Relaxed structures from a DFT study of interstitial Fe in SiC (P63mc); 4H polytype

They can include metastable forms, forms that only their symmetry keeps from distorting, and reference structures, such as a clean host or a free molecule. Many lattices were held, and may come from another functional.

A supercell with the defect (36 C, 1 Fe and 36 Si atoms, charge -2), relaxed in r2SCAN:
73
Lattice="9.228 0 0 4.614 7.9917 0 0 0 10.0714" pbc="T T T"
Si 6.152 0.003 0.012
Si 4.602 2.657 0.004
Si 7.701 2.658 0.004
Si 3.077 5.327 0.012
Si 6.151 5.342 0.004
Si 9.226 5.327 0.012
Fe 1.538 0.889 1.257
C 4.626 2.671 1.886
C 7.677 2.672 1.886
C 10.766 2.779 1.937
C 6.151 5.314 1.886
C 9.234 5.332 1.894
C 12.297 5.332 1.894
C 7.788 7.935 1.937
C 13.742 7.936 1.938
C 10.766 7.985 1.894
Si 3.099 1.79 2.531
Si 6.152 1.768 2.508
Si 9.204 1.79 2.531
Si 4.606 4.444 2.508
Si 7.696 4.445 2.508
Si 10.766 4.448 2.518
Si 6.152 7.078 2.531
Si 9.234 7.101 2.518
Si 12.297 7.101 2.518
C 3.08 1.779 4.421
C 6.152 1.773 4.411
C 9.223 1.779 4.421
C 4.611 4.442 4.411
C 7.692 4.442 4.411
C 10.765 4.459 4.416
C 6.151 7.099 4.421
C 9.244 7.095 4.416
C 12.288 7.095 4.416
Si 4.612 2.663 5.034
Si 7.691 2.664 5.034
Si 10.766 2.677 5.013
Si 6.151 5.33 5.034
Si 9.235 5.333 5.038
Si 12.296 5.332 5.038
Si 7.7 7.986 5.013
Si 10.766 7.984 5.038
Si 13.831 7.986 5.013
C 6.151 0.002 6.923
C 4.617 2.666 6.919
C 7.687 2.666 6.919
C 10.766 2.674 6.893
C 3.077 5.328 6.923
C 6.152 5.325 6.919
C 9.227 5.327 6.923
C 7.698 7.987 6.893
C 13.833 7.988 6.893
Si 1.538 0.889 7.523
Si 4.609 0.887 7.552
Si 7.694 0.887 7.552
Si 3.072 3.549 7.552
Si 9.231 3.549 7.552
Si 6.152 3.552 7.565
Si 4.615 6.221 7.552
Si 7.689 6.221 7.552
Si 10.766 6.216 7.558
C 1.538 0.889 9.303
C 4.625 0.889 9.437
C 7.678 0.89 9.436
C 3.083 3.562 9.436
C 9.221 3.562 9.437
C 4.608 6.206 9.437
C 7.694 6.205 9.436
C 6.152 3.552 9.451
C 10.766 6.216 9.451
Si 10.766 2.684 10.056
Si 7.706 7.982 10.056
Si 13.825 7.983 10.056

A supercell with the defect (128 C, 1 Fe and 128 Si atoms, charge -2), relaxed in r2SCAN:
257
Lattice="12.304 0 0 6.152 10.6556 0 0 0 20.1428" pbc="T T T"
Si 6.149 0.001 0.01
Si 9.229 0.001 0.01
Si 4.596 2.653 0.006
Si 7.689 2.663 0.002
Si 10.782 2.653 0.006
Si 3.075 5.324 0.01
Si 6.151 5.327 0.002
Si 9.227 5.327 0.001
Si 12.303 5.324 0.009
Si 4.615 7.992 0.01
Si 7.689 8.01 0.006
Si 10.763 7.992 0.009
Si 13.841 7.991 0.008
Fe 1.54 0.89 1.267
C 4.629 2.672 1.888
C 7.69 2.662 1.891
C 10.749 2.673 1.888
C 13.834 2.785 1.94
C 6.151 5.328 1.891
C 9.229 5.328 1.89
C 12.301 5.343 1.896
C 15.383 5.344 1.895
C 7.689 7.972 1.888
C 10.778 7.981 1.896
C 13.841 7.991 1.896
C 16.905 7.982 1.896
C 9.328 10.587 1.94
C 15.365 10.649 1.896
C 18.354 10.595 1.944
C 12.319 10.65 1.895
Si 3.1 1.79 2.538
Si 6.151 1.772 2.513
Si 9.23 1.771 2.513
Si 12.28 1.792 2.539
Si 4.61 4.442 2.513
Si 7.69 4.44 2.511
Si 10.771 4.442 2.513
Si 13.843 4.455 2.524
Si 6.148 7.108 2.513
Si 9.232 7.108 2.513
Si 12.303 7.103 2.519
Si 15.382 7.103 2.518
Si 7.691 9.738 2.54
Si 10.779 9.761 2.524
Si 13.843 9.77 2.518
Si 16.908 9.762 2.524
C 3.082 1.78 4.434
C 6.154 1.776 4.416
C 9.23 1.775 4.416
C 12.302 1.78 4.434
C 4.614 4.442 4.416
C 7.692 4.442 4.413
C 10.77 4.442 4.416
C 13.844 4.463 4.429
C 6.152 7.107 4.416
C 9.231 7.106 4.416
C 12.307 7.106 4.419
C 15.381 7.106 4.419
C 7.692 9.764 4.434
C 10.787 9.759 4.429
C 13.844 9.768 4.419
C 16.901 9.759 4.428
Si 4.613 2.664 5.036
Si 7.691 2.662 5.029
Si 10.769 2.663 5.036
Si 13.843 2.672 5.021
Si 6.151 5.33 5.029
Si 9.231 5.33 5.029
Si 12.308 5.332 5.036
Si 15.379 5.332 5.037
Si 7.691 7.995 5.036
Si 10.771 7.993 5.036
Si 13.843 7.993 5.034
Si 16.915 7.993 5.036
Si 9.236 10.653 5.021
Si 12.307 10.653 5.037
Si 15.379 10.652 5.036
Si 18.45 10.652 5.02
C 6.155 0.002 6.931
C 9.226 0.002 6.931
C 4.617 2.666 6.93
C 7.69 2.665 6.925
C 10.763 2.666 6.93
C 13.842 2.667 6.925
C 3.079 5.329 6.931
C 6.153 5.328 6.925
C 9.228 5.328 6.925
C 12.301 5.329 6.931
C 4.614 7.989 6.931
C 7.69 7.989 6.93
C 10.766 7.989 6.931
C 13.842 7.992 6.928
C 9.231 10.654 6.925
C 18.454 10.654 6.925
Si 1.537 0.887 7.544
Si 4.612 0.887 7.551
Si 7.689 0.889 7.554
Si 10.766 0.887 7.551
Si 3.074 3.551 7.551
Si 6.152 3.552 7.552
Si 9.227 3.552 7.552
Si 12.304 3.55 7.551
Si 4.615 6.214 7.554
Si 7.689 6.214 7.552
Si 10.764 6.214 7.554
Si 13.841 6.215 7.552
Si 6.151 8.88 7.551
Si 9.227 8.88 7.551
Si 12.303 8.879 7.552
Si 15.38 8.879 7.552
C 1.536 0.886 9.445
C 4.613 0.887 9.448
C 10.763 0.887 9.448
C 3.075 3.55 9.448
C 6.151 3.551 9.449
C 9.225 3.551 9.449
C 12.301 3.55 9.448
C 7.688 6.213 9.449
C 10.763 6.213 9.45
C 13.84 6.214 9.449
C 6.15 8.877 9.448
C 9.226 8.877 9.448
C 12.302 8.878 9.449
C 15.378 8.878 9.449
C 7.688 0.888 9.45
C 4.614 6.213 9.45
Si 0 -0.001 10.067
Si 3.074 -0.001 10.067
Si 6.151 0 10.069
Si 9.227 0 10.069
Si 1.537 2.662 10.067
Si 4.614 2.663 10.069
Si 7.689 2.664 10.072
Si 10.764 2.663 10.069
Si 3.076 5.327 10.069
Si 6.152 5.326 10.072
Si 9.226 5.327 10.072
Si 12.302 5.327 10.069
Si 4.614 7.99 10.069
Si 7.689 7.99 10.069
Si 10.764 7.99 10.069
Si 13.841 7.991 10.07
C -0.001 -0.001 11.953
C 3.077 0 11.953
C 6.153 0 11.955
C 9.227 0 11.955
C 1.538 2.665 11.953
C 4.615 2.665 11.955
C 7.69 2.665 11.958
C 10.765 2.664 11.955
C 3.077 5.328 11.955
C 6.152 5.327 11.958
C 9.227 5.327 11.958
C 12.303 5.328 11.955
C 4.614 7.99 11.955
C 7.69 7.99 11.955
C 10.766 7.99 11.955
C 13.842 7.992 11.956
Si 3.077 1.777 12.586
Si 6.153 1.776 12.59
Si 9.229 1.776 12.59
Si 12.304 1.777 12.586
Si 4.615 4.441 12.59
Si 7.691 4.441 12.593
Si 10.767 4.441 12.59
Si 13.843 4.442 12.586
Si 6.153 7.104 12.59
Si 9.229 7.104 12.59
Si 12.305 7.104 12.589
Si 15.381 7.104 12.589
Si 7.691 9.768 12.586
Si 10.768 9.767 12.586
Si 13.843 9.768 12.589
Si 16.917 9.767 12.586
C 3.079 1.778 14.471
C 6.155 1.777 14.48
C 9.229 1.777 14.48
C 12.305 1.778 14.471
C 4.616 4.442 14.48
C 7.692 4.442 14.483
C 10.768 4.442 14.48
C 13.844 4.446 14.471
C 6.153 7.105 14.48
C 9.231 7.105 14.48
C 12.307 7.106 14.479
C 15.381 7.106 14.479
C 7.692 9.768 14.471
C 10.772 9.767 14.471
C 13.844 9.769 14.479
C 16.916 9.767 14.471
Si 6.153 -0.001 15.108
Si 9.229 -0.001 15.108
Si 4.614 2.664 15.107
Si 7.691 2.664 15.112
Si 10.768 2.664 15.107
Si 13.843 2.67 15.098
Si 6.152 5.329 15.112
Si 9.23 5.329 15.112
Si 12.306 5.33 15.108
Si 15.38 5.33 15.108
Si 7.691 7.994 15.107
Si 10.769 7.993 15.108
Si 13.843 7.993 15.111
Si 16.918 7.993 15.108
Si 9.233 10.654 15.098
Si 18.453 10.654 15.098
C 6.153 -0.001 16.989
C 9.227 -0.001 16.989
C 4.615 2.664 16.985
C 7.69 2.664 16.994
C 10.766 2.664 16.985
C 13.843 2.672 16.963
C 3.076 5.329 16.989
C 6.152 5.328 16.994
C 9.229 5.328 16.994
C 12.305 5.329 16.989
C 4.613 7.991 16.989
C 7.69 7.992 16.985
C 10.768 7.991 16.989
C 13.842 7.992 16.994
C 9.235 10.652 16.963
C 18.45 10.652 16.963
Si 1.538 0.888 17.605
Si 4.609 0.887 17.625
Si 7.689 0.885 17.631
Si 10.77 0.887 17.625
Si 3.073 3.548 17.625
Si 6.149 3.55 17.633
Si 9.23 3.55 17.632
Si 12.306 3.547 17.624
Si 4.612 6.216 17.631
Si 7.689 6.218 17.632
Si 10.767 6.216 17.631
Si 13.841 6.213 17.631
Si 6.153 8.884 17.625
Si 9.226 8.884 17.624
Si 12.302 8.88 17.631
Si 15.381 8.88 17.631
C 1.535 0.886 19.383
C 4.626 0.887 19.507
C 7.688 0.884 19.52
C 10.75 0.887 19.507
C 6.147 3.548 19.52
C 9.229 3.548 19.52
C 3.082 3.562 19.507
C 12.294 3.562 19.506
C 4.61 6.215 19.52
C 7.688 6.218 19.52
C 10.766 6.215 19.52
C 13.84 6.215 19.521
C 6.144 8.865 19.507
C 9.232 8.864 19.506
C 12.303 8.878 19.521
C 15.377 8.878 19.522
Si 13.84 2.686 20.13
Si 9.247 10.642 20.13
Si 18.436 10.644 20.13

A supercell with the defect (36 C, 1 Fe and 36 Si atoms, charge -2), relaxed in HSE06 with r2SCAN's correction to the forces for the k-mesh:
73
Lattice="9.2062 0 0 4.6031 7.9728 0 0 0 10.0483" pbc="T T T"
Si 6.134 0 0.014
Si 4.587 2.648 0.007
Si 7.682 2.648 0.007
Si 3.067 5.312 0.014
Si 6.134 5.328 0.007
Si 9.201 5.312 0.014
Fe 1.534 0.886 1.254
C 4.615 2.664 1.885
C 7.66 2.664 1.884
C 10.741 2.768 1.935
C 6.137 5.301 1.884
C 9.212 5.318 1.892
C 12.268 5.318 1.893
C 7.768 7.917 1.934
C 13.711 7.916 1.934
C 10.74 7.964 1.893
Si 3.092 1.785 2.525
Si 6.14 1.765 2.505
Si 9.189 1.785 2.524
Si 4.598 4.435 2.505
Si 7.681 4.435 2.505
Si 10.743 4.438 2.514
Si 6.139 7.066 2.524
Si 9.214 7.085 2.514
Si 12.271 7.085 2.515
C 3.08 1.78 4.412
C 6.144 1.775 4.403
C 9.208 1.78 4.412
C 4.607 4.437 4.403
C 7.68 4.437 4.403
C 10.747 4.454 4.407
C 6.143 7.088 4.412
C 9.229 7.084 4.407
C 12.265 7.083 4.408
Si 4.605 2.66 5.024
Si 7.676 2.66 5.024
Si 10.744 2.672 5.001
Si 6.14 5.321 5.024
Si 9.216 5.322 5.028
Si 12.271 5.322 5.028
Si 7.685 7.97 5.001
Si 10.743 7.968 5.028
Si 13.802 7.971 5.002
C 6.138 0.001 6.91
C 4.607 2.659 6.906
C 7.67 2.659 6.906
C 10.742 2.667 6.878
C 3.071 5.315 6.909
C 6.138 5.312 6.906
C 9.206 5.314 6.909
C 7.68 7.968 6.878
C 13.802 7.968 6.878
Si 1.532 0.883 7.508
Si 4.596 0.882 7.538
Si 7.674 0.882 7.538
Si 3.063 3.538 7.538
Si 9.208 3.537 7.538
Si 4.602 6.204 7.538
Si 7.669 6.203 7.537
Si 10.738 6.199 7.543
Si 6.135 3.541 7.551
C 1.528 0.88 9.286
C 4.608 0.881 9.418
C 7.654 0.881 9.417
C 3.069 3.547 9.417
C 6.131 3.538 9.432
C 9.194 3.547 9.417
C 4.591 6.186 9.417
C 7.67 6.186 9.417
C 10.734 6.196 9.431
Si 10.738 2.671 10.038
Si 7.682 7.963 10.037
Si 13.792 7.963 10.038

A supercell with the defect (36 C, 1 Fe and 36 Si atoms, charge -2), relaxed in PBEsol with r2SCAN's correction to the forces for the k-mesh:
73
Lattice="9.2371 0 0 4.6185 7.9995 0 0 0 10.0796" pbc="T T T"
Si 4.603 2.657 0.007
Si 7.706 2.658 0.007
Si 3.077 5.33 0.015
Si 6.154 5.344 0.007
Si 9.232 5.33 0.016
Si 10.773 7.999 0.015
Fe 1.539 0.888 1.259
C 4.632 2.673 1.889
C 7.685 2.674 1.889
C 10.777 2.773 1.938
C 6.158 5.317 1.89
C 9.244 5.336 1.899
C 12.31 5.336 1.899
C 7.79 7.945 1.94
C 13.763 7.946 1.94
C 10.777 7.992 1.899
Si 3.109 1.795 2.539
Si 6.161 1.77 2.512
Si 9.212 1.796 2.539
Si 4.613 4.45 2.512
Si 7.708 4.451 2.512
Si 10.779 4.452 2.522
Si 6.161 7.08 2.54
Si 9.245 7.109 2.522
Si 12.313 7.109 2.522
C 3.089 1.786 4.428
C 6.165 1.781 4.416
C 9.239 1.786 4.428
C 4.622 4.452 4.416
C 7.707 4.452 4.416
C 10.783 4.469 4.42
C 6.164 7.112 4.428
C 9.26 7.108 4.42
C 12.306 7.107 4.42
Si 4.621 2.669 5.04
Si 7.701 2.67 5.04
Si 10.78 2.683 5.018
Si 6.161 5.337 5.04
Si 9.247 5.341 5.044
Si 12.312 5.341 5.044
Si 7.712 7.996 5.018
Si 10.78 7.995 5.044
Si 13.847 7.997 5.017
C 6.158 0.001 6.931
C 4.622 2.668 6.927
C 7.695 2.668 6.927
C 10.777 2.676 6.9
C 3.081 5.332 6.931
C 6.159 5.329 6.927
C 9.237 5.332 6.931
C 7.706 7.994 6.9
C 13.848 7.995 6.9
Si 1.537 0.886 7.531
Si 4.611 0.885 7.56
Si 7.7 0.885 7.56
Si 3.074 3.549 7.56
Si 9.238 3.549 7.56
Si 6.156 3.553 7.574
Si 4.618 6.224 7.56
Si 7.694 6.224 7.56
Si 10.775 6.219 7.566
C 1.533 0.885 9.32
C 4.624 0.884 9.447
C 7.679 0.886 9.446
C 3.081 3.56 9.445
C 9.223 3.561 9.446
C 4.607 6.205 9.447
C 7.695 6.204 9.446
C 6.151 3.55 9.462
C 10.77 6.216 9.461
Si 10.773 2.69 10.062
Si 7.715 7.984 10.063
Si 13.831 7.985 10.062
